Relaxed structures from a DFT study of these cases:
- the reaction OH* + PhSH → SPh* + H2O (PhSH = benzenethiol) on amorphous SiO2 with 4.1 OH per nm²
- the reaction PhSH → SPh* + H* (by S-H scission, opening one of the surface's Si-O bonds; PhSH = benzenethiol) on amorphous SiO2 with 4.1 OH per nm²
- benzenethiol adsorbed on amorphous SiO2 with 4.1 OH per nm²

They can include metastable forms and reference structures, such as a clean host or a free molecule. Learned potentials proposed many of the starting structures, and made any amorphous part.

A slab (C6H18O60SSi29), relaxed in r2SCAN+rVV10 with the first 34 atoms held:
114
Lattice="12.0481 0 0 -0.1842 12.0409 0 0 0 30" pbc="T T F"
H 6.495 8.504 6
H 1.397 2.37 6.221
H 5.891 4.253 6.189
H 11.44 11.547 6.236
O 0.269 11.59 6.618
O 0.771 2.226 6.933
O 8.161 3.645 7.092
H 10.634 4.226 7.212
Si 6.606 3.958 7.436
Si 6.571 8.685 7.449
Si 0.771 0.764 7.654
O 7.192 10.182 7.744
H 2.94 4.14 7.884
Si 9.444 3.98 8.027
O 5.941 2.668 8.148
O 7.549 7.546 8.092
O 5.076 8.57 8.086
O 2.237 0.405 8.21
O 6.488 5.182 8.481
O 9.145 0.083 8.704
O 11.695 0.874 8.784
O 9.067 5.368 8.81
O 3.884 10.753 8.875
O 9.703 2.679 8.951
Si 7.654 6.183 8.968
Si 7.948 10.878 9
Si 3.326 0.06 9.346
Si 10.2 1.178 9.301
Si 4.285 9.267 9.312
O 8.806 9.659 9.647
O 2.968 8.441 9.835
O 6.863 11.426 10.101
O 5.329 9.28 10.562
O 2.308 11.819 10.685
Si 3.018 4.297 9.33
O 3.009 5.892 9.467
O 4.47 1.166 9.663
Si 5.367 2.515 9.671
O 4.389 3.75 9.989
O 1.812 3.585 10.149
O 7.317 6.416 10.536
Si 2.842 7.022 10.577
O 6.526 2.619 10.819
O 10.358 1.094 10.902
Si 9.193 9.469 11.214
O 1.398 6.794 11.281
O 11.732 3.282 11.54
O 10.681 9.991 11.496
O 4.127 7.034 11.583
Si 1.299 3.319 11.664
O 8.996 7.956 11.71
Si 7.11 11.492 11.704
O 9.051 3.182 11.762
Si 10.46 2.367 11.908
Si 4.956 8.404 11.911
O 7.98 0.859 12.03
Si 7.624 2.431 12.004
Si 7.65 7.081 11.965
Si 2.005 0.285 12.137
O 8.175 10.356 12.103
O 1.941 1.916 12.211
O 0.33 11.783 12.369
O 6.402 7.997 12.489
O 1.686 4.582 12.63
O 5.866 11.342 12.727
Si 1.176 6.128 12.754
O 3.971 9.271 12.849
Si 11.426 10.57 12.805
O 7.928 6.051 13.172
O 2.761 11.638 13.272
O 10.733 1.834 13.402
O 11.721 6.143 13.375
O 0.231 9.32 13.364
O 7.168 2.757 13.521
H 4.514 2.625 13.638
O 1.968 7.195 13.704
H 5.523 4.88 13.814
O 10.363 11.216 13.872
Si 3.371 10.288 13.956
C 4.124 3.341 14.35
C 4.688 4.608 14.449
Si 1.174 8.46 14.369
Si 5.956 11.294 14.379
Si 10.314 0.695 14.458
H 8.017 10.427 14.49
Si 8.243 6.487 14.725
O 9.704 7.218 14.722
O 8.765 0.931 14.822
Si 7.41 1.861 14.884
Si 11.191 6.615 14.862
O 2.284 9.511 14.884
O 7.136 10.274 14.853
O 4.574 10.696 14.936
O 6.245 0.743 14.954
H 2.637 1.979 15.09
H 7.052 8.381 15.115
C 3.061 2.974 15.162
O 7.11 7.44 15.342
C 4.18 5.517 15.368
O 0.158 7.771 15.433
H 4.625 6.501 15.459
O 8.344 5.149 15.641
O 11.291 0.915 15.741
O 11.053 5.367 15.88
H 9.254 4.986 15.952
H 7.55 3.721 16.068
C 2.541 3.898 16.066
O 7.359 2.769 16.188
H 11.803 4.846 16.246
C 3.102 5.17 16.173
H 0.688 2.472 16.421
H 11.211 0.305 16.477
H 2.696 5.884 16.881
S 1.188 3.495 17.14

A slab (C6H18O60SSi29), relaxed in r2SCAN+rVV10 with the first 34 atoms held:
114
Lattice="12.0481 0 0 -0.1842 12.0409 0 0 0 30" pbc="T T F"
H 6.495 8.504 6
H 1.397 2.37 6.221
H 5.891 4.253 6.189
H 11.44 11.547 6.236
O 0.269 11.59 6.618
O 0.771 2.226 6.933
O 8.161 3.645 7.092
H 10.634 4.226 7.212
Si 6.606 3.958 7.436
Si 6.571 8.685 7.449
Si 0.771 0.764 7.654
O 7.192 10.182 7.744
H 2.94 4.14 7.884
Si 9.444 3.98 8.027
O 5.941 2.668 8.148
O 7.549 7.546 8.092
O 5.076 8.57 8.086
O 2.237 0.405 8.21
O 6.488 5.182 8.481
O 9.145 0.083 8.704
O 11.695 0.874 8.784
O 9.067 5.368 8.81
O 3.884 10.753 8.875
O 9.703 2.679 8.951
Si 7.654 6.183 8.968
Si 7.948 10.878 9
Si 3.326 0.06 9.346
Si 10.2 1.178 9.301
Si 4.285 9.267 9.312
O 8.806 9.659 9.647
O 2.968 8.441 9.835
O 6.863 11.426 10.101
O 5.329 9.28 10.562
O 2.308 11.819 10.685
Si 3.018 4.29 9.327
O 3.014 5.886 9.456
O 4.471 1.165 9.662
Si 5.367 2.514 9.668
O 4.386 3.746 9.991
O 1.812 3.567 10.141
O 7.322 6.414 10.538
Si 2.85 7.017 10.567
O 6.535 2.626 10.801
O 10.35 1.092 10.903
Si 9.198 9.473 11.215
O 1.405 6.77 11.264
O 10.687 9.986 11.505
O 11.736 3.266 11.551
O 4.133 7.026 11.573
Si 1.303 3.301 11.656
O 8.997 7.96 11.711
Si 7.108 11.493 11.705
O 9.049 3.18 11.779
Si 10.455 2.356 11.919
Si 4.957 8.4 11.91
O 7.961 0.867 12.042
Si 7.611 2.441 12.003
Si 7.653 7.084 11.965
Si 2.013 0.27 12.145
O 8.181 10.366 12.1
O 1.95 1.909 12.234
O 0.338 11.772 12.38
O 6.403 7.996 12.488
O 1.715 4.561 12.621
Si 1.197 6.111 12.738
O 5.863 11.331 12.725
O 3.968 9.258 12.848
Si 11.426 10.563 12.821
O 7.935 6.063 13.182
O 11.739 6.101 13.349
O 2.771 11.62 13.274
O 10.728 1.822 13.412
O 0.224 9.312 13.39
O 7.116 2.786 13.506
O 1.975 7.185 13.684
O 10.355 11.225 13.868
Si 3.374 10.27 13.963
Si 1.182 8.439 14.378
Si 5.951 11.305 14.377
Si 10.287 0.686 14.477
H 3.824 3.577 14.508
H 5.368 5.498 14.544
H 8.046 10.524 14.572
Si 8.268 6.515 14.725
O 9.747 7.197 14.724
O 8.737 0.978 14.812
H 1.528 2.643 14.762
Si 11.22 6.567 14.839
O 6.211 0.764 14.935
Si 7.37 1.888 14.864
O 2.291 9.49 14.889
O 7.152 10.318 14.869
O 4.584 10.676 14.937
H 7.145 8.465 15.09
C 3.631 4.417 15.164
C 4.502 5.498 15.197
O 7.183 7.524 15.331
O 0.175 7.717 15.427
O 8.323 5.187 15.664
O 11.213 0.754 15.8
H 11.759 4.567 15.803
O 11.084 5.278 15.82
H 9.233 4.987 15.948
S 1.352 3.074 16.022
C 2.502 4.426 15.983
H 7.512 3.754 16.051
C 4.27 6.569 16.053
H 4.967 7.394 16.078
O 7.311 2.803 16.166
H 10.986 1.372 16.498
C 2.263 5.496 16.843
C 3.154 6.561 16.879
H 1.382 5.502 17.476
H 2.964 7.392 17.547

A slab (C6H18O60SSi29), relaxed in r2SCAN+rVV10 with the first 34 atoms held:
114
Lattice="12.0481 0 0 -0.1842 12.0409 0 0 0 30" pbc="T T F"
H 6.495 8.504 6
H 1.397 2.37 6.221
H 5.891 4.253 6.189
H 11.44 11.547 6.236
O 0.269 11.59 6.618
O 0.771 2.226 6.933
O 8.161 3.645 7.092
H 10.634 4.226 7.212
Si 6.606 3.958 7.436
Si 6.571 8.685 7.449
Si 0.771 0.764 7.654
O 7.192 10.182 7.744
H 2.94 4.14 7.884
Si 9.444 3.98 8.027
O 5.941 2.668 8.148
O 7.549 7.546 8.092
O 5.076 8.57 8.086
O 2.237 0.405 8.21
O 6.488 5.182 8.481
O 9.145 0.083 8.704
O 11.695 0.874 8.784
O 9.067 5.368 8.81
O 3.884 10.753 8.875
O 9.703 2.679 8.951
Si 7.654 6.183 8.968
Si 7.948 10.878 9
Si 3.326 0.06 9.346
Si 10.2 1.178 9.301
Si 4.285 9.267 9.312
O 8.806 9.659 9.647
O 2.968 8.441 9.835
O 6.863 11.426 10.101
O 5.329 9.28 10.562
O 2.308 11.819 10.685
Si 3.021 4.292 9.327
O 3.015 5.888 9.455
O 4.47 1.165 9.662
Si 5.368 2.514 9.669
O 4.39 3.749 9.991
O 1.816 3.569 10.141
O 7.322 6.414 10.538
Si 2.849 7.017 10.568
O 6.536 2.623 10.803
O 10.354 1.096 10.902
Si 9.196 9.473 11.216
O 1.405 6.769 11.266
O 11.738 3.276 11.541
O 10.683 9.991 11.509
O 4.133 7.026 11.573
Si 1.305 3.304 11.656
O 8.997 7.96 11.711
Si 7.108 11.496 11.704
O 9.05 3.183 11.776
Si 10.459 2.366 11.911
Si 4.958 8.399 11.91
O 7.97 0.866 12.036
Si 7.615 2.44 12.004
Si 7.654 7.083 11.966
Si 2.011 0.271 12.145
O 8.176 10.363 12.102
O 1.946 1.909 12.232
O 0.337 11.773 12.384
O 6.403 7.995 12.488
O 1.719 4.561 12.623
Si 1.198 6.111 12.742
O 5.862 11.339 12.723
O 3.97 9.26 12.848
Si 11.421 10.567 12.825
O 7.937 6.062 13.181
O 2.772 11.622 13.273
O 10.74 1.833 13.402
O 11.745 6.097 13.361
O 0.217 9.315 13.396
O 7.124 2.777 13.508
O 1.975 7.191 13.683
O 10.347 11.229 13.874
Si 3.376 10.273 13.962
Si 1.181 8.442 14.378
Si 5.953 11.304 14.375
Si 10.296 0.707 14.466
H 3.805 3.614 14.546
H 5.358 5.528 14.545
H 8.034 10.485 14.482
Si 8.275 6.509 14.725
O 9.75 7.2 14.719
O 8.742 0.963 14.808
H 1.503 2.686 14.849
Si 11.222 6.568 14.848
O 6.218 0.758 14.943
Si 7.379 1.881 14.869
O 2.289 9.497 14.888
O 7.159 10.314 14.851
O 4.586 10.677 14.937
H 7.148 8.455 15.087
C 3.621 4.463 15.194
C 4.496 5.54 15.204
O 7.191 7.517 15.336
O 0.176 7.725 15.432
O 11.258 0.938 15.746
O 8.336 5.178 15.659
O 11.077 5.294 15.841
H 11.748 4.575 15.856
H 9.248 4.983 15.947
C 2.5 4.486 16.022
C 4.276 6.624 16.047
S 1.336 3.148 16.1
H 7.531 3.744 16.056
H 4.977 7.447 16.055
O 7.312 2.797 16.169
H 11.075 0.492 16.574
C 2.273 5.57 16.869
C 3.167 6.632 16.881
H 1.397 5.588 17.507
H 2.987 7.473 17.54

A slab (C6H18O60SSi29), relaxed in r2SCAN+rVV10 with the first 34 atoms held:
114
Lattice="12.0481 0 0 -0.1842 12.0409 0 0 0 30" pbc="T T F"
H 6.495 8.504 6
H 1.397 2.37 6.221
H 5.891 4.253 6.189
H 11.44 11.547 6.236
O 0.269 11.59 6.618
O 0.771 2.226 6.933
O 8.161 3.645 7.092
H 10.634 4.226 7.212
Si 6.606 3.958 7.436
Si 6.571 8.685 7.449
Si 0.771 0.764 7.654
O 7.192 10.182 7.744
H 2.94 4.14 7.884
Si 9.444 3.98 8.027
O 5.941 2.668 8.148
O 7.549 7.546 8.092
O 5.076 8.57 8.086
O 2.237 0.405 8.21
O 6.488 5.182 8.481
O 9.145 0.083 8.704
O 11.695 0.874 8.784
O 9.067 5.368 8.81
O 3.884 10.753 8.875
O 9.703 2.679 8.951
Si 7.654 6.183 8.968
Si 7.948 10.878 9
Si 3.326 0.06 9.346
Si 10.2 1.178 9.301
Si 4.285 9.267 9.312
O 8.806 9.659 9.647
O 2.968 8.441 9.835
O 6.863 11.426 10.101
O 5.329 9.28 10.562
O 2.308 11.819 10.685
Si 3.015 4.295 9.329
O 3.019 5.891 9.457
O 4.473 1.163 9.661
Si 5.366 2.514 9.671
O 4.382 3.744 9.99
O 1.802 3.594 10.148
O 7.32 6.42 10.536
Si 2.85 7.019 10.569
O 6.526 2.621 10.815
O 10.35 1.096 10.903
Si 9.199 9.473 11.213
O 1.403 6.789 11.264
O 11.723 3.282 11.544
O 10.685 9.997 11.494
O 4.132 7.028 11.578
Si 1.291 3.317 11.663
O 8.999 7.961 11.716
Si 7.107 11.488 11.705
O 9.039 3.178 11.787
Si 10.452 2.364 11.916
Si 4.955 8.403 11.911
O 7.964 0.859 12.04
Si 7.606 2.431 12.016
Si 7.653 7.085 11.964
Si 2.013 0.284 12.141
O 8.18 10.36 12.103
O 1.938 1.916 12.203
O 0.347 11.765 12.392
O 6.401 7.995 12.493
O 1.686 4.581 12.628
Si 1.179 6.13 12.735
O 5.866 11.316 12.727
O 3.96 9.263 12.843
Si 11.427 10.56 12.814
O 7.94 6.051 13.169
O 11.714 6.156 13.336
O 2.79 11.65 13.266
O 10.736 1.826 13.405
O 0.203 9.29 13.373
O 7.121 2.751 13.528
O 1.969 7.188 13.694
O 10.359 11.211 13.875
Si 3.369 10.287 13.952
H 4.147 2.578 14.187
Si 1.178 8.45 14.372
Si 5.959 11.265 14.379
Si 10.316 0.691 14.467
H 8.017 10.393 14.469
Si 8.253 6.456 14.724
O 8.763 0.944 14.817
H 4.933 4.831 14.772
Si 11.206 6.599 14.835
O 9.711 7.187 14.758
O 7.143 10.245 14.849
Si 7.392 1.845 14.883
C 3.581 3.17 14.897
O 2.257 9.537 14.866
O 4.579 10.664 14.937
O 6.243 0.713 14.955
H 7.05 8.34 15.125
H 2.075 1.661 15.21
C 4.029 4.442 15.228
O 7.11 7.397 15.354
O 0.165 7.742 15.432
C 2.422 2.654 15.464
O 8.35 5.109 15.628
O 11.29 0.909 15.744
O 11.117 5.295 15.807
H 11.904 4.74 15.901
H 9.259 4.911 15.914
H 5.005 6.851 16.001
H 7.532 3.695 16.08
O 7.31 2.751 16.19
C 3.321 5.216 16.151
H 11.282 0.254 16.445
C 1.714 3.423 16.383
C 2.156 4.697 16.728
S 3.828 6.822 16.654
H 0.83 3.008 16.858
H 1.623 5.28 17.471

A slab (C6H18O60SSi29), relaxed in r2SCAN+rVV10 with the first 34 atoms held:
114
Lattice="12.0481 0 0 -0.1842 12.0409 0 0 0 30" pbc="T T F"
H 6.495 8.504 6
H 1.397 2.37 6.221
H 5.891 4.253 6.189
H 11.44 11.547 6.236
O 0.269 11.59 6.618
O 0.771 2.226 6.933
O 8.161 3.645 7.092
H 10.634 4.226 7.212
Si 6.606 3.958 7.436
Si 6.571 8.685 7.449
Si 0.771 0.764 7.654
O 7.192 10.182 7.744
H 2.94 4.14 7.884
Si 9.444 3.98 8.027
O 5.941 2.668 8.148
O 7.549 7.546 8.092
O 5.076 8.57 8.086
O 2.237 0.405 8.21
O 6.488 5.182 8.481
O 9.145 0.083 8.704
O 11.695 0.874 8.784
O 9.067 5.368 8.81
O 3.884 10.753 8.875
O 9.703 2.679 8.951
Si 7.654 6.183 8.968
Si 7.948 10.878 9
Si 3.326 0.06 9.346
Si 10.2 1.178 9.301
Si 4.285 9.267 9.312
O 8.806 9.659 9.647
O 2.968 8.441 9.835
O 6.863 11.426 10.101
O 5.329 9.28 10.562
O 2.308 11.819 10.685
Si 3.014 4.295 9.329
O 3.021 5.891 9.455
O 4.473 1.163 9.661
Si 5.365 2.515 9.67
O 4.381 3.744 9.99
O 1.801 3.595 10.147
O 7.32 6.421 10.536
Si 2.851 7.019 10.568
O 6.525 2.624 10.814
O 10.348 1.095 10.903
Si 9.198 9.474 11.215
O 1.403 6.787 11.262
O 11.722 3.28 11.542
O 10.683 9.999 11.499
O 4.132 7.028 11.577
Si 1.291 3.316 11.662
O 8.998 7.961 11.717
Si 7.106 11.489 11.705
O 9.038 3.178 11.786
Si 10.451 2.364 11.915
Si 4.955 8.402 11.91
O 7.959 0.861 12.041
Si 7.604 2.433 12.015
Si 7.652 7.085 11.964
Si 2.012 0.284 12.14
O 8.18 10.362 12.103
O 1.939 1.916 12.202
O 0.344 11.769 12.39
O 6.401 7.994 12.494
O 1.683 4.58 12.628
Si 1.177 6.129 12.733
O 5.865 11.314 12.727
O 3.959 9.263 12.842
Si 11.426 10.563 12.818
O 7.938 6.048 13.166
O 11.712 6.157 13.333
O 2.785 11.648 13.268
O 10.734 1.828 13.404
O 0.207 9.295 13.373
O 7.119 2.755 13.528
O 1.967 7.186 13.692
O 10.362 11.217 13.881
Si 3.368 10.285 13.951
H 4.13 2.592 14.179
Si 1.178 8.449 14.372
Si 5.956 11.265 14.378
Si 10.31 0.697 14.469
H 8.019 10.404 14.492
Si 8.253 6.449 14.723
O 8.755 0.94 14.813
H 4.905 4.849 14.766
Si 11.205 6.598 14.833
O 9.709 7.183 14.758
Si 7.386 1.846 14.88
C 3.566 3.177 14.897
O 2.261 9.53 14.867
O 7.139 10.247 14.854
O 4.577 10.663 14.937
O 6.235 0.715 14.95
H 7.045 8.327 15.124
H 2.072 1.658 15.213
C 4.009 4.451 15.23
O 7.108 7.385 15.357
O 0.163 7.743 15.429
C 2.415 2.651 15.471
O 8.356 5.099 15.623
O 11.27 0.933 15.754
O 11.122 5.295 15.806
H 11.917 4.753 15.914
H 9.266 4.905 15.909
H 4.986 6.851 16.019
H 7.534 3.689 16.084
O 7.305 2.746 16.191
C 3.304 5.216 16.162
C 1.71 3.412 16.399
H 11.197 0.335 16.5
C 2.148 4.686 16.747
S 3.805 6.825 16.664
H 0.831 2.989 16.877
H 1.617 5.262 17.498

A slab (C6H18O60SSi29), relaxed in r2SCAN+rVV10 with the first 34 atoms held:
114
Lattice="12.0481 0 0 -0.1842 12.0409 0 0 0 30" pbc="T T F"
H 6.495 8.504 6
H 1.397 2.37 6.221
H 5.891 4.253 6.189
H 11.44 11.547 6.236
O 0.269 11.59 6.618
O 0.771 2.226 6.933
O 8.161 3.645 7.092
H 10.634 4.226 7.212
Si 6.606 3.958 7.436
Si 6.571 8.685 7.449
Si 0.771 0.764 7.654
O 7.192 10.182 7.744
H 2.94 4.14 7.884
Si 9.444 3.98 8.027
O 5.941 2.668 8.148
O 7.549 7.546 8.092
O 5.076 8.57 8.086
O 2.237 0.405 8.21
O 6.488 5.182 8.481
O 9.145 0.083 8.704
O 11.695 0.874 8.784
O 9.067 5.368 8.81
O 3.884 10.753 8.875
O 9.703 2.679 8.951
Si 7.654 6.183 8.968
Si 7.948 10.878 9
Si 3.326 0.06 9.346
Si 10.2 1.178 9.301
Si 4.285 9.267 9.312
O 8.806 9.659 9.647
O 2.968 8.441 9.835
O 6.863 11.426 10.101
O 5.329 9.28 10.562
O 2.308 11.819 10.685
Si 3.015 4.293 9.33
O 3.011 5.889 9.454
O 4.471 1.164 9.662
Si 5.365 2.515 9.668
O 4.386 3.747 9.991
O 1.809 3.583 10.152
O 7.323 6.415 10.539
Si 2.855 7.018 10.568
O 6.53 2.621 10.806
O 10.352 1.093 10.902
Si 9.197 9.468 11.215
O 1.415 6.783 11.278
O 10.684 9.988 11.502
O 11.734 3.271 11.552
O 4.143 7.028 11.563
Si 1.301 3.308 11.669
O 8.999 7.955 11.715
Si 7.108 11.488 11.703
O 9.047 3.179 11.774
Si 10.457 2.359 11.917
Si 4.96 8.4 11.91
O 7.969 0.858 12.038
Si 7.616 2.43 11.999
Si 7.652 7.082 11.97
Si 2.01 0.277 12.142
O 8.179 10.358 12.102
O 1.953 1.91 12.218
O 0.336 11.775 12.379
O 6.407 8.003 12.49
O 1.702 4.568 12.637
Si 1.197 6.118 12.747
O 5.863 11.326 12.722
O 3.965 9.258 12.846
Si 11.424 10.567 12.816
O 7.921 6.055 13.184
O 11.734 6.137 13.347
O 2.769 11.628 13.274
O 10.722 1.822 13.408
O 0.223 9.311 13.378
O 7.118 2.765 13.504
O 1.978 7.183 13.708
H 5.108 4.035 13.774
O 10.354 11.218 13.872
Si 3.374 10.275 13.957
Si 1.177 8.45 14.373
Si 5.955 11.289 14.374
Si 10.298 0.684 14.474
S 4.742 5.126 14.465
H 8.029 10.44 14.491
H 3.666 2.389 14.562
Si 8.244 6.48 14.739
O 9.725 7.171 14.735
O 8.75 0.978 14.819
Si 11.214 6.588 14.84
O 6.22 0.746 14.935
Si 7.378 1.871 14.871
O 2.288 9.499 14.886
O 7.149 10.292 14.858
O 4.58 10.679 14.935
H 7.091 8.4 15.142
C 3.147 3.008 15.285
C 3.489 4.357 15.424
O 7.157 7.463 15.381
O 0.171 7.737 15.432
O 8.343 5.133 15.648
O 11.242 0.751 15.785
O 11.128 5.298 15.831
H 1.901 1.406 15.959
H 9.246 4.953 15.957
C 2.152 2.454 16.075
H 7.494 3.737 16.052
H 11.947 4.855 16.102
O 7.286 2.788 16.169
H 11.222 1.557 16.307
C 2.819 5.14 16.368
H 3.087 6.183 16.492
C 1.492 3.23 17.027
C 1.836 4.573 17.171
H 0.755 2.785 17.686
H 1.356 5.182 17.93

A slab (C6H16O59SSi29), relaxed in r2SCAN+rVV10 with the first 34 atoms held:
111
Lattice="12.0481 0 0 -0.1842 12.0409 0 0 0 30" pbc="T T F"
H 6.495 8.504 6
H 1.397 2.37 6.221
H 5.891 4.253 6.189
H 11.44 11.547 6.235
O 0.269 11.591 6.618
O 0.771 2.226 6.933
O 8.161 3.645 7.092
H 10.633 4.226 7.212
Si 6.606 3.958 7.436
Si 6.571 8.685 7.449
Si 0.771 0.764 7.654
O 7.192 10.182 7.744
H 2.94 4.14 7.884
Si 9.444 3.98 8.027
O 5.941 2.668 8.148
O 7.549 7.546 8.092
O 5.076 8.57 8.086
O 2.237 0.405 8.21
O 6.488 5.182 8.481
O 9.145 0.083 8.704
O 11.695 0.874 8.784
O 9.067 5.368 8.81
O 3.884 10.753 8.875
O 9.703 2.679 8.951
Si 7.654 6.183 8.968
Si 7.948 10.878 9.001
Si 3.326 0.06 9.346
Si 10.2 1.178 9.301
Si 4.285 9.267 9.312
O 8.806 9.659 9.647
O 2.968 8.441 9.835
O 6.863 11.426 10.101
O 5.329 9.28 10.562
O 2.308 11.819 10.685
Si 3.024 4.295 9.331
O 3.01 5.89 9.472
O 4.47 1.166 9.662
Si 5.373 2.512 9.673
O 4.395 3.749 9.989
O 1.819 3.585 10.155
O 7.308 6.415 10.533
Si 2.848 7.024 10.58
O 6.537 2.61 10.816
O 10.358 1.096 10.903
Si 9.197 9.456 11.21
O 1.406 6.792 11.292
O 11.731 3.286 11.537
O 10.693 9.96 11.476
O 4.129 7.036 11.587
Si 1.297 3.314 11.664
O 8.995 7.944 11.705
Si 7.115 11.486 11.705
O 9.053 3.172 11.79
Si 10.466 2.362 11.917
Si 4.959 8.409 11.914
O 7.981 0.852 12.046
Si 7.619 2.425 12.019
Si 7.644 7.077 11.962
Si 2.002 0.275 12.139
O 8.181 10.348 12.096
O 1.936 1.912 12.222
O 0.326 11.772 12.357
O 6.406 8.003 12.488
O 1.688 4.573 12.646
O 5.872 11.327 12.727
Si 1.17 6.124 12.758
Si 11.424 10.554 12.787
O 3.969 9.271 12.851
O 7.914 6.04 13.164
O 2.755 11.63 13.274
O 10.779 1.825 13.406
O 11.707 6.151 13.359
O 0.241 9.314 13.357
O 7.149 2.752 13.531
O 1.963 7.166 13.735
O 10.312 11.195 13.81
Si 3.374 10.288 13.963
Si 1.176 8.459 14.375
Si 5.974 11.275 14.379
Si 10.357 0.668 14.453
H 8.023 10.367 14.465
H 1.504 2.213 14.654
Si 8.221 6.473 14.717
O 9.676 7.224 14.701
O 8.831 1.003 14.85
Si 11.166 6.64 14.837
O 7.144 10.24 14.843
Si 7.432 1.864 14.892
O 2.293 9.498 14.888
O 4.581 10.7 14.936
O 6.301 0.714 14.965
H 7.016 8.347 15.131
H 2.663 4.282 15.335
O 7.087 7.406 15.354
O 0.138 7.778 15.425
C 1.266 2.68 15.6
O 8.352 5.132 15.627
H 9.263 4.98 15.939
O 11.034 5.386 15.86
C 1.922 3.841 15.991
S 11.708 0.481 16.076
H 7.557 3.721 16.07
O 7.321 2.78 16.191
H 11.816 4.987 16.265
C 0.322 2.095 16.444
C 1.65 4.416 17.231
H 2.177 5.309 17.543
C 0.031 2.68 17.677
C 0.699 3.835 18.068
H 11.347 2.22 18.327
H 0.477 4.282 19.029

A slab (C6H16O59SSi29), relaxed in r2SCAN+rVV10 with the first 34 atoms held:
111
Lattice="12.0481 0 0 -0.1842 12.0409 0 0 0 30" pbc="T T F"
H 6.495 8.504 6
H 1.397 2.37 6.221
H 5.891 4.253 6.189
H 11.44 11.547 6.236
O 0.269 11.59 6.618
O 0.771 2.226 6.933
O 8.161 3.645 7.092
H 10.634 4.226 7.212
Si 6.606 3.958 7.436
Si 6.571 8.685 7.449
Si 0.771 0.764 7.654
O 7.192 10.182 7.744
H 2.94 4.14 7.884
Si 9.444 3.98 8.027
O 5.941 2.668 8.148
O 7.549 7.546 8.092
O 5.076 8.57 8.086
O 2.237 0.405 8.21
O 6.488 5.182 8.481
O 9.145 0.083 8.704
O 11.695 0.874 8.784
O 9.067 5.368 8.81
O 3.884 10.753 8.875
O 9.703 2.679 8.951
Si 7.654 6.183 8.968
Si 7.948 10.878 9.001
Si 3.326 0.06 9.347
Si 10.2 1.178 9.301
Si 4.285 9.267 9.312
O 8.806 9.659 9.647
O 2.968 8.441 9.835
O 6.863 11.426 10.101
O 5.329 9.28 10.562
O 2.308 11.819 10.685
Si 3.021 4.294 9.331
O 3.029 5.891 9.454
O 4.473 1.162 9.66
Si 5.369 2.511 9.671
O 4.389 3.743 9.991
O 1.812 3.601 10.163
O 7.312 6.417 10.533
Si 2.859 7.018 10.567
O 6.531 2.609 10.814
O 10.348 1.091 10.903
Si 9.197 9.46 11.211
O 1.414 6.781 11.264
O 11.728 3.271 11.547
O 10.691 9.969 11.481
O 4.137 7.029 11.577
Si 1.295 3.312 11.674
O 8.996 7.948 11.711
Si 7.111 11.485 11.705
O 9.043 3.175 11.774
Si 10.452 2.359 11.916
Si 4.96 8.404 11.912
Si 7.612 2.429 12.015
Si 7.647 7.076 11.964
Si 2.006 0.28 12.141
O 7.966 0.853 12.06
O 8.184 10.354 12.098
O 1.945 1.914 12.22
O 0.327 11.78 12.358
O 6.407 8.001 12.491
O 1.675 4.574 12.654
Si 1.169 6.128 12.732
O 5.866 11.312 12.722
Si 11.425 10.564 12.788
O 3.967 9.258 12.851
O 7.917 6.036 13.164
O 11.695 6.183 13.303
O 2.755 11.619 13.27
O 10.721 1.826 13.411
O 0.232 9.322 13.365
O 7.144 2.764 13.528
O 1.959 7.171 13.71
O 10.331 11.21 13.828
Si 3.368 10.277 13.96
Si 1.172 8.453 14.367
Si 5.962 11.268 14.373
Si 10.321 0.673 14.472
H 8.017 10.368 14.478
Si 8.229 6.45 14.72
O 9.684 7.197 14.708
Si 11.178 6.619 14.801
O 6.27 0.716 14.945
O 8.799 1.007 14.886
Si 7.396 1.869 14.886
O 2.287 9.49 14.887
O 7.136 10.245 14.852
O 4.575 10.687 14.936
H 7.011 8.315 15.139
O 7.098 7.378 15.372
O 0.142 7.751 15.414
O 8.363 5.103 15.625
O 11.074 5.312 15.755
H 9.281 4.925 15.9
S 11.676 0.536 16.085
H 7.529 3.716 16.073
O 7.261 2.781 16.189
H 11.796 4.934 16.271
H 1.574 2.476 16.805
C 11.525 2.053 17.007
C 0.64 2.783 17.258
H 9.417 1.87 17.407
C 10.319 2.439 17.59
C 0.595 3.883 18.11
H 1.506 4.431 18.322
C 10.28 3.554 18.419
C 11.44 4.27 18.694
H 9.337 3.851 18.862
H 11.407 5.128 19.353
